Relaxed structures from a DFT study of the fcc Ir(111) / 2 atomic planes of bcc Ta(110) / fcc Ir(111) junction

They can include metastable forms and reference structures, such as a clean host or a free molecule. Learned potentials proposed many of the starting structures, and made any amorphous part.

The stack (Ir60Ta10), relaxed in r2SCAN under constraints:
70
Lattice="5.4519 0 0 1.4045 7.0578 0 0 0 38" pbc="T T F"
Ir 2.724 1.562 6.5
Ir 5.45 1.562 6.5
Ir 1.374 3.914 6.5
Ir 4.1 3.914 6.5
Ir 2.751 6.267 6.5
Ir 5.477 6.267 6.5
Ir 1.358 0.779 8.719
Ir 4.084 0.779 8.719
Ir 2.735 3.131 8.719
Ir 5.461 3.131 8.719
Ir 1.386 5.484 8.719
Ir 4.112 5.484 8.719
Ir 4.105 2.345 10.914
Ir 1.373 2.352 10.914
Ir 2.75 4.7 10.913
Ir 5.474 4.712 10.915
Ir 6.847 7.043 10.914
Ir 4.112 7.056 10.916
Ir 5.476 1.534 13.117
Ir 2.738 1.591 13.127
Ir 1.371 3.942 13.128
Ir 4.133 3.904 13.118
Ir 5.457 6.292 13.136
Ir 2.746 6.259 13.164
Ir 5.51 3.071 15.318
Ir 1.431 0.765 15.389
Ir 4.076 0.825 15.436
Ir 2.749 3.217 15.357
Ir 4.072 5.441 15.419
Ir 1.302 5.514 15.478
Ta 0.272 0.914 17.669
Ta 2.801 2.196 17.677
Ta 5.182 3.786 17.7
Ta 2.334 5.061 17.726
Ta 4.74 6.529 17.706
Ta 1.757 0.258 20.047
Ta 4.357 1.533 20.021
Ta 1.311 2.999 20.042
Ta 3.698 4.444 20.078
Ta 6.23 5.725 20.071
Ir 0.634 1.906 22.327
Ir 3.314 1.979 22.267
Ir 2.042 4.348 22.312
Ir 4.849 4.288 22.359
Ir 3.473 6.594 22.429
Ir 6.164 6.74 22.392
Ir 0.692 0.37 24.628
Ir 3.382 0.407 24.619
Ir 4.759 2.724 24.582
Ir 2.018 2.757 24.611
Ir 3.441 5.056 24.63
Ir 6.155 5.114 24.62
Ir 2.034 1.177 26.831
Ir 4.761 1.165 26.834
Ir 3.407 3.508 26.833
Ir 6.125 3.521 26.83
Ir 2.07 5.868 26.833
Ir 4.789 5.875 26.833
Ir 0.672 1.949 29.028
Ir 3.398 1.949 29.028
Ir 2.049 4.302 29.028
Ir 4.775 4.302 29.028
Ir 3.426 6.654 29.028
Ir 6.152 6.654 29.028
Ir 0.661 0.379 31.246
Ir 3.387 0.379 31.246
Ir 2.038 2.732 31.246
Ir 4.763 2.732 31.246
Ir 3.414 5.085 31.246
Ir 6.14 5.085 31.246

The stack (Ir60Ta10), relaxed in r2SCAN under constraints:
70
Lattice="5.4519 0 0 1.4045 7.0578 0 0 0 38" pbc="T T F"
Ir 2.724 1.562 6.5
Ir 5.45 1.562 6.5
Ir 1.374 3.914 6.5
Ir 4.1 3.914 6.5
Ir 2.751 6.267 6.5
Ir 5.477 6.267 6.5
Ir 1.358 0.779 8.719
Ir 4.084 0.779 8.719
Ir 2.735 3.131 8.719
Ir 5.461 3.131 8.719
Ir 1.386 5.484 8.719
Ir 4.112 5.484 8.719
Ir 4.104 2.343 10.914
Ir 1.372 2.352 10.914
Ir 2.75 4.7 10.913
Ir 5.475 4.71 10.916
Ir 6.846 7.042 10.912
Ir 4.112 7.056 10.916
Ir 5.476 1.533 13.115
Ir 2.736 1.59 13.13
Ir 1.376 3.939 13.13
Ir 4.136 3.9 13.116
Ir 5.457 6.292 13.136
Ir 2.744 6.259 13.164
Ir 5.515 3.07 15.312
Ir 1.432 0.764 15.403
Ir 4.075 0.828 15.428
Ir 2.755 3.214 15.379
Ir 4.069 5.438 15.398
Ir 1.299 5.515 15.475
Ta 0.223 0.91 17.67
Ta 2.746 2.2 17.709
Ta 5.159 3.784 17.691
Ta 2.314 5.053 17.729
Ta 4.684 6.535 17.674
Ta 1.68 0.221 20.017
Ta 1.248 3.073 20.036
Ta 4.287 1.49 20.055
Ta 3.771 4.364 20.076
Ta 6.166 5.796 20.072
Ir 5.37 4.446 22.318
Ir 2.56 4.51 22.342
Ir 4.098 6.817 22.271
Ir 6.78 6.894 22.348
Ir 1.238 2.06 22.366
Ir 3.93 2.204 22.433
Ir 2.617 1.336 24.615
Ir 5.308 1.374 24.63
Ir 1.257 3.684 24.616
Ir 3.969 3.742 24.631
Ir 5.392 6.04 24.609
Ir 2.653 6.073 24.582
Ir 1.243 0.574 26.832
Ir 3.97 0.564 26.829
Ir 2.62 2.922 26.831
Ir 5.34 2.931 26.831
Ir 1.285 5.276 26.829
Ir 4.003 5.291 26.833
Ir 1.257 2.144 29.026
Ir 3.983 2.144 29.026
Ir 2.634 4.496 29.026
Ir 5.36 4.496 29.026
Ir 4.011 6.849 29.026
Ir 6.737 6.849 29.026
Ir 2.618 1.361 31.245
Ir 5.344 1.361 31.245
Ir 1.269 3.713 31.245
Ir 3.995 3.713 31.245
Ir 2.646 6.066 31.245
Ir 5.371 6.066 31.245

The stack (Ir60Ta10), relaxed in r2SCAN under constraints:
70
Lattice="5.4519 0 0 1.4045 7.0578 0 0 0 38" pbc="T T F"
Ir 2.724 1.562 6.5
Ir 5.45 1.562 6.5
Ir 1.374 3.914 6.5
Ir 4.1 3.914 6.5
Ir 2.751 6.267 6.5
Ir 5.477 6.267 6.5
Ir 1.358 0.779 8.719
Ir 4.084 0.779 8.719
Ir 2.735 3.131 8.719
Ir 5.461 3.131 8.719
Ir 1.386 5.484 8.719
Ir 4.112 5.484 8.719
Ir 4.099 2.347 10.913
Ir 1.372 2.359 10.915
Ir 2.744 4.69 10.913
Ir 5.462 4.704 10.916
Ir 1.406 7.05 10.915
Ir 4.126 7.057 10.914
Ir 2.719 1.587 13.127
Ir 5.482 1.55 13.118
Ir 1.355 3.941 13.134
Ir 2.779 6.238 13.115
Ir 5.49 6.294 13.132
Ir 4.096 3.907 13.164
Ir 1.407 0.717 15.318
Ir 4.097 0.863 15.355
Ir 5.429 3.09 15.417
Ir 1.383 5.53 15.435
Ir 4.189 5.465 15.412
Ir 2.651 3.152 15.454
Ta 1.082 1.481 17.686
Ta 3.68 2.756 17.715
Ta 6.078 4.224 17.702
Ta 3.02 5.667 17.678
Ta 5.555 6.951 17.691
Ta 2.627 0.701 20.049
Ta 1.653 6.286 20.049
Ta 5.038 2.142 20.058
Ta 2.143 3.431 20.062
Ta 4.53 5.017 20.053
Ir 0.723 1.907 22.318
Ir 3.378 1.956 22.321
Ir 3.376 6.567 22.327
Ir 6.029 6.646 22.312
Ir 4.76 4.183 22.417
Ir 1.999 4.324 22.413
Ir 2.019 1.099 24.618
Ir 4.733 1.138 24.585
Ir 3.363 3.49 24.626
Ir 6.127 3.458 24.627
Ir 4.746 5.812 24.61
Ir 1.997 5.863 24.638
Ir 3.37 0.34 26.834
Ir 0.636 0.353 26.834
Ir 2.014 2.685 26.834
Ir 4.737 2.698 26.838
Ir 6.11 5.045 26.834
Ir 3.379 5.051 26.831
Ir 0.646 1.913 29.029
Ir 3.372 1.913 29.029
Ir 2.023 4.266 29.029
Ir 4.749 4.266 29.029
Ir 3.399 6.618 29.029
Ir 6.125 6.618 29.029
Ir 2.006 1.13 31.248
Ir 4.732 1.13 31.248
Ir 3.383 3.483 31.248
Ir 6.109 3.483 31.248
Ir 2.034 5.835 31.248
Ir 4.76 5.835 31.248

One of the parted halves (Ir30Ta10), relaxed in r2SCAN with the first 12 atoms held:
40
Lattice="5.4519 0 0 1.4045 7.0578 0 0 0 38" pbc="T T F"
Ir 2.724 1.562 6.5
Ir 5.45 1.562 6.5
Ir 1.374 3.914 6.5
Ir 4.1 3.914 6.5
Ir 2.751 6.267 6.5
Ir 5.477 6.267 6.5
Ir 1.358 0.779 8.719
Ir 4.084 0.779 8.719
Ir 2.735 3.131 8.719
Ir 5.461 3.131 8.719
Ir 1.386 5.484 8.719
Ir 4.112 5.484 8.719
Ir 4.105 2.344 10.915
Ir 1.373 2.351 10.914
Ir 2.751 4.699 10.913
Ir 5.476 4.71 10.916
Ir 6.848 7.043 10.913
Ir 4.116 7.055 10.916
Ir 5.477 1.533 13.115
Ir 2.736 1.59 13.13
Ir 1.371 3.939 13.13
Ir 4.13 3.906 13.119
Ir 5.461 6.291 13.135
Ir 2.747 6.259 13.164
Ir 5.503 3.068 15.322
Ir 1.435 0.767 15.396
Ir 4.076 0.82 15.418
Ir 2.753 3.214 15.361
Ir 4.079 5.443 15.413
Ir 1.307 5.508 15.468
Ta 0.265 0.948 17.676
Ta 2.784 2.231 17.697
Ta 5.216 3.817 17.699
Ta 2.356 5.093 17.727
Ta 4.752 6.562 17.693
Ta 1.786 0.198 19.947
Ta 4.267 1.61 19.95
Ta 1.286 3.032 19.927
Ta 3.786 4.446 19.977
Ta 6.261 5.845 19.971

One of the parted halves (Ir30), relaxed in r2SCAN with the first 12 atoms held:
30
Lattice="5.4519 0 0 1.4045 7.0578 0 0 0 38" pbc="T T F"
Ir 0.672 1.949 29.028
Ir 3.398 1.949 29.028
Ir 2.049 4.302 29.028
Ir 4.775 4.302 29.028
Ir 3.426 6.654 29.028
Ir 6.152 6.654 29.028
Ir 0.661 0.379 31.246
Ir 3.387 0.379 31.246
Ir 2.038 2.732 31.246
Ir 4.763 2.732 31.246
Ir 3.414 5.085 31.246
Ir 6.14 5.085 31.246
Ir 0.683 1.955 22.432
Ir 3.409 1.955 22.433
Ir 2.06 4.307 22.432
Ir 4.786 4.308 22.432
Ir 3.437 6.66 22.433
Ir 6.163 6.66 22.433
Ir 0.67 0.383 24.603
Ir 3.397 0.383 24.603
Ir 2.047 2.735 24.603
Ir 4.773 2.735 24.603
Ir 3.424 5.088 24.603
Ir 6.15 5.088 24.603
Ir 2.035 1.166 26.82
Ir 4.761 1.166 26.82
Ir 3.411 3.519 26.82
Ir 6.138 3.519 26.82
Ir 2.062 5.871 26.82
Ir 4.788 5.871 26.82
